Relaxed point defects in Y2Te2Se (R-3m)

Each is one defect in a periodic cell, named by the atoms that it adds and removes. Nearby atoms may have rearranged, and its site needn't be the most stable one. Unless it was free, the lattice is the bulk crystal's, which may come from another functional.

Y in place of one Se atom (Se9Te20Y21, charge +2, atomic moments summing to 0.7 μB), relaxed in r2SCAN+rVV10:
50
Lattice="10.6189 -3.6785 0 -4.2476 2.4523 -10.2126 0 14.714 0" pbc="T T T"
Se 4.127 9.598 -10.198
Se 0.009 9.818 -10.193
Se -2.057 13.315 -10.19
Se 1.962 13.484 -10.202
Y 6.431 1.717 -8.546
Y 3.892 11.957 -8.471
Y 2.184 1.276 -8.388
Y 0.05 4.901 -8.423
Y 4.21 4.967 -8.381
Y 2.074 8.479 -8.364
Y 6.359 8.506 -8.386
Y -2.072 8.669 -8.358
Y -1.724 15.678 -8.416
Y -0.019 12.186 -8.321
Te 4.542 -0.146 -7.287
Te -2.311 3.558 -7.191
Te 6.388 11.196 -7.101
Te 2.118 3.678 -6.69
Te 6.375 3.858 -6.654
Te -0.048 7.278 -6.695
Te 4.236 7.365 -6.681
Te 2.008 10.876 -6.59
Te -2.16 11.075 -6.628
Te 0.23 14.62 -6.578
Te 6.138 -1.133 -3.639
Te 8.535 2.408 -3.59
Te 4.376 2.616 -3.63
Te -0.002 9.631 -3.564
Te 2.135 6.12 -3.534
Te 6.423 6.211 -3.522
Te 4.25 9.809 -3.524
Te -0.016 2.269 -3.073
Te 8.673 9.928 -3.037
Te 1.832 13.633 -2.946
Y 6.399 1.299 -1.895
Y 8.448 4.818 -1.861
Y 4.301 5.01 -1.853
Y 8.076 -2.205 -1.793
Y 0.015 4.982 -1.827
Y 2.158 8.52 -1.835
Y 6.319 8.587 -1.793
Y 4.179 12.211 -1.826
Y 2.504 1.52 -1.749
Y -0.061 11.779 -1.675
Y 0.004 0.011 -0.012
Se 4.407 -0.002 -0.012
Se 8.423 0.174 -0.025
Se 6.365 3.669 -0.024
Se 2.252 3.888 -0.019
Se 0.001 7.355 -0.002

Y in place of one Se atom (Se9Te20Y21, charge +4, atomic moments summing to 0.4 μB), loosely relaxed in r2SCAN+rVV10:
50
Lattice="10.6189 -3.6785 0 -4.2476 2.4523 -10.2126 0 14.714 0" pbc="T T T"
Se 2.153 6.143 -10.156
Se 6.389 6.098 -10.165
Se 4.268 9.725 -10.206
Se 0.033 9.827 -10.149
Y 2.105 1.263 -8.383
Y 6.394 1.315 -8.384
Y -0.007 4.866 -8.353
Y -2.069 8.602 -8.362
Y 4.183 12.19 -8.37
Y 4.242 4.926 -8.329
Y 2.159 8.539 -8.315
Y 6.357 8.54 -8.316
Y -0.022 12.244 -8.335
Y -2.073 15.882 -8.333
Te 4.261 -0.011 -6.841
Te -2.183 3.637 -6.749
Te 2.124 3.659 -6.688
Te 6.417 3.684 -6.727
Te 0.012 7.303 -6.726
Te -2.109 11.02 -6.667
Te 2.117 11.03 -6.686
Te 6.354 11.048 -6.733
Te 0.008 14.704 -6.684
Te 4.258 7.328 -6.634
Te 4.669 2.809 -3.698
Te 5.876 -0.947 -3.608
Te 0.021 9.393 -3.641
Te 8.587 2.336 -3.495
Te 2.167 6.036 -3.456
Te 6.494 6.263 -3.449
Te 4.246 9.851 -3.424
Te 1.936 13.497 -3.359
Te -0.019 2.383 -3.337
Te 8.547 9.881 -3.287
Y 2.746 1.563 -2.131
Y 7.857 -2.113 -2.039
Y -0.068 11.589 -1.957
Y 8.46 4.765 -1.779
Y 2.184 8.442 -1.766
Y 6.459 1.377 -1.73
Y 0.059 4.942 -1.693
Y 4.368 5.053 -1.746
Y 6.309 8.597 -1.69
Y 4.091 12.219 -1.689
Y 0.007 14.771 -1.62
Se 2.22 3.635 -0.056
Se 8.453 -0.035 -0.026
Se 4.185 0.071 -0.039
Se 2.038 10.985 0
Se 6.318 11.12 -0.017

Y in place of one Se atom (Se9Te20Y21, charge -2, atomic moments summing to 0.5 μB), relaxed in r2SCAN+rVV10:
50
Lattice="10.6189 -3.6785 0 -4.2476 2.4523 -10.2126 0 14.714 0" pbc="T T T"
Se 4.177 2.55 -10.204
Se 2.127 6.13 -10.179
Se 6.383 6.104 -10.176
Se 4.217 9.647 -10.178
Se 0.054 9.834 -10.188
Se -2.136 13.322 -10.173
Se 1.966 13.555 -10.207
Y 6.383 1.164 -8.639
Y 4.279 12.258 -8.581
Y -2.175 15.922 -8.57
Y 2.11 1.238 -8.412
Y -0.002 4.885 -8.391
Y 4.259 4.879 -8.398
Y 6.378 8.531 -8.361
Y -2.083 8.569 -8.416
Y 2.177 8.557 -8.386
Y -0.013 12.271 -8.404
Te 4.291 -0.016 -6.873
Te -2.17 3.631 -6.838
Te 6.413 3.594 -6.847
Te 2.171 11.047 -6.81
Te 6.359 11.035 -6.813
Te -0.042 14.741 -6.788
Te 2.13 3.672 -6.715
Te 0.024 7.337 -6.734
Te 4.26 7.304 -6.687
Te -2.097 10.998 -6.707
Te 4.471 2.673 -3.58
Te 6.059 -1.076 -3.544
Te 8.558 2.424 -3.469
Te 0.018 9.576 -3.527
Te 2.121 6.107 -3.429
Te 6.447 6.206 -3.432
Te 4.254 9.84 -3.398
Te 8.547 9.904 -3.326
Te 1.958 13.567 -3.323
Te -0.035 2.35 -3.249
Y 8.051 -2.208 -1.792
Y 6.411 1.301 -1.759
Y 2.521 1.48 -1.815
Y 4.31 5.003 -1.76
Y 0.01 4.888 -1.717
Y 8.497 4.852 -1.746
Y 2.157 8.541 -1.744
Y 6.412 8.629 -1.716
Y -0.029 11.835 -1.714
Y 4.102 12.293 -1.712
Y -0.039 14.641 -1.232
Se 4.34 0.047 0.001
Se 2.26 3.775 -0.004

Y in place of one Te atom (Se10Te19Y21, charge +3), loosely relaxed in r2SCAN+rVV10:
50
Lattice="10.6189 -3.6785 0 -4.2476 2.4523 -10.2126 0 14.714 0" pbc="T T T"
Se 6.356 -1.219 -10.202
Se -0.022 2.462 -10.151
Se -2.125 6.098 -10.206
Se 2.134 13.513 -10.151
Se 4.228 2.435 -10.147
Y 6.387 1.291 -8.46
Y 6.371 8.49 -8.461
Y 4.198 12.203 -8.474
Y 4.261 4.916 -8.368
Y 0.073 4.951 -8.407
Y -2.102 8.59 -8.412
Y 2.133 8.579 -8.417
Y -0.01 12.233 -8.39
Y -2.081 15.902 -8.446
Y 2.081 1.254 -8.35
Te 4.284 -0.045 -6.688
Te -2.104 3.69 -6.707
Te 2.124 3.674 -6.694
Te 6.391 3.657 -6.739
Te 0.013 7.355 -6.737
Te 4.262 7.374 -6.738
Te -2.141 11.031 -6.739
Te 2.138 11.022 -6.744
Te 6.365 10.976 -6.729
Te -0.02 14.697 -6.715
Y 6.434 -1.305 -4.98
Te 4.29 2.369 -3.463
Te 8.405 2.354 -3.47
Te -0.135 2.451 -3.465
Te 2.113 6.129 -3.476
Te 6.369 6.159 -3.487
Te -0.015 9.829 -3.497
Te 4.299 9.965 -3.47
Te 8.441 9.956 -3.48
Te 2.236 13.502 -3.473
Y 8.487 4.885 -1.858
Y 2.135 8.599 -1.856
Y -0.006 12.293 -1.88
Y 2.082 1.248 -1.832
Y -0.014 4.914 -1.808
Y 4.258 4.899 -1.841
Y 6.361 8.59 -1.815
Y 8.469 -2.437 -1.661
Y 6.356 1.207 -1.688
Y 4.26 12.294 -1.684
Se 6.372 3.646 0
Se 0.004 7.362 -0.027
Se 4.249 7.362 -0.031
Se 8.524 7.369 -0.025
Se 2.118 11.077 -0.002

Y in place of one Te atom (Se10Te19Y21, charge +5), loosely relaxed in r2SCAN+rVV10:
50
Lattice="10.6189 -3.6785 0 -4.2476 2.4523 -10.2126 0 14.714 0" pbc="T T T"
Se 0.028 2.441 -10.179
Se 4.205 2.413 -10.178
Se -2.097 6.102 -10.167
Se -2.213 13.463 -10.163
Se 2.151 13.565 -10.197
Se 2.126 6.214 -10.132
Se -4.165 17.119 -10.14
Y 6.324 8.417 -8.451
Y 4.187 12.184 -8.478
Y 2.07 1.273 -8.356
Y 6.42 1.322 -8.43
Y -2.102 8.595 -8.385
Y 2.123 8.628 -8.359
Y -2.037 15.873 -8.403
Y 4.268 4.925 -8.301
Y 0.073 5.006 -8.332
Y -0.024 12.203 -8.337
Te 6.372 10.92 -6.755
Te 4.264 -0.024 -6.703
Te -2.098 3.662 -6.668
Te 2.118 3.669 -6.666
Te 6.395 3.652 -6.695
Te 0.01 7.391 -6.675
Te 4.232 7.375 -6.68
Te -2.166 11.036 -6.703
Te 2.158 11.07 -6.692
Te 0.007 14.688 -6.685
Y 6.361 -1.361 -5.219
Te 2.094 6.105 -3.498
Te 6.363 6.186 -3.493
Te -0.009 9.816 -3.53
Te 4.298 9.992 -3.464
Te 8.423 10.027 -3.482
Te 8.389 2.332 -3.442
Te -0.089 2.425 -3.425
Te 4.359 2.374 -3.448
Te 2.303 13.487 -3.443
Y 8.492 4.931 -1.867
Y 2.107 8.55 -1.864
Y -0.028 12.262 -1.921
Y 2.181 1.25 -1.801
Y -0.008 4.906 -1.782
Y 4.243 4.959 -1.834
Y 6.354 8.601 -1.806
Y 8.752 -2.56 -1.501
Y 6.377 1.504 -1.503
Y 4.034 12.126 -1.509
Se -0.008 7.342 -0.018
Se 4.246 7.379 -0.01
Se 8.523 7.378 -0.025

Y in place of one Te atom (Se10Te19Y21, charge +4, atomic moments summing to 0.4 μB), loosely relaxed in r2SCAN+rVV10:
50
Lattice="10.6189 -3.6785 0 -4.2476 2.4523 -10.2126 0 14.714 0" pbc="T T T"
Se 4.21 2.422 -10.171
Se 0.003 2.451 -10.173
Se -2.119 6.1 -10.204
Se 2.123 6.141 -10.195
Se -2.161 13.504 -10.206
Se 2.139 13.537 -10.176
Se -4.228 17.152 -10.189
Y 6.397 1.306 -8.457
Y 6.349 8.46 -8.463
Y 4.191 12.193 -8.477
Y 4.262 4.921 -8.35
Y 0.072 4.972 -8.389
Y -2.103 8.592 -8.413
Y 2.127 8.599 -8.405
Y -0.016 12.22 -8.376
Y -2.061 15.89 -8.439
Y 2.076 1.26 -8.349
Te 4.28 -0.041 -6.693
Te -2.103 3.678 -6.705
Te 2.12 3.677 -6.691
Te 6.39 3.656 -6.732
Te 0.011 7.367 -6.725
Te 4.247 7.376 -6.724
Te -2.153 11.032 -6.735
Te 2.143 11.039 -6.73
Te 6.372 10.959 -6.745
Te -0.015 14.691 -6.707
Y 6.413 -1.325 -5.082
Te 8.398 2.346 -3.475
Te -0.125 2.44 -3.46
Te 4.312 2.374 -3.47
Te 2.101 6.12 -3.502
Te 6.366 6.169 -3.5
Te -0.015 9.822 -3.523
Te 4.3 9.976 -3.48
Te 8.433 9.978 -3.493
Te 2.259 13.495 -3.471
Y 4.246 4.928 -1.853
Y 8.489 4.904 -1.873
Y 2.121 8.577 -1.873
Y -0.018 12.275 -1.906
Y 2.117 1.25 -1.832
Y -0.012 4.913 -1.807
Y 6.357 8.59 -1.82
Y 8.605 -2.507 -1.593
Y 6.363 1.356 -1.619
Y 4.142 12.212 -1.614
Se -0.003 7.356 -0.034
Se 4.246 7.368 -0.034
Se 8.523 7.372 -0.032
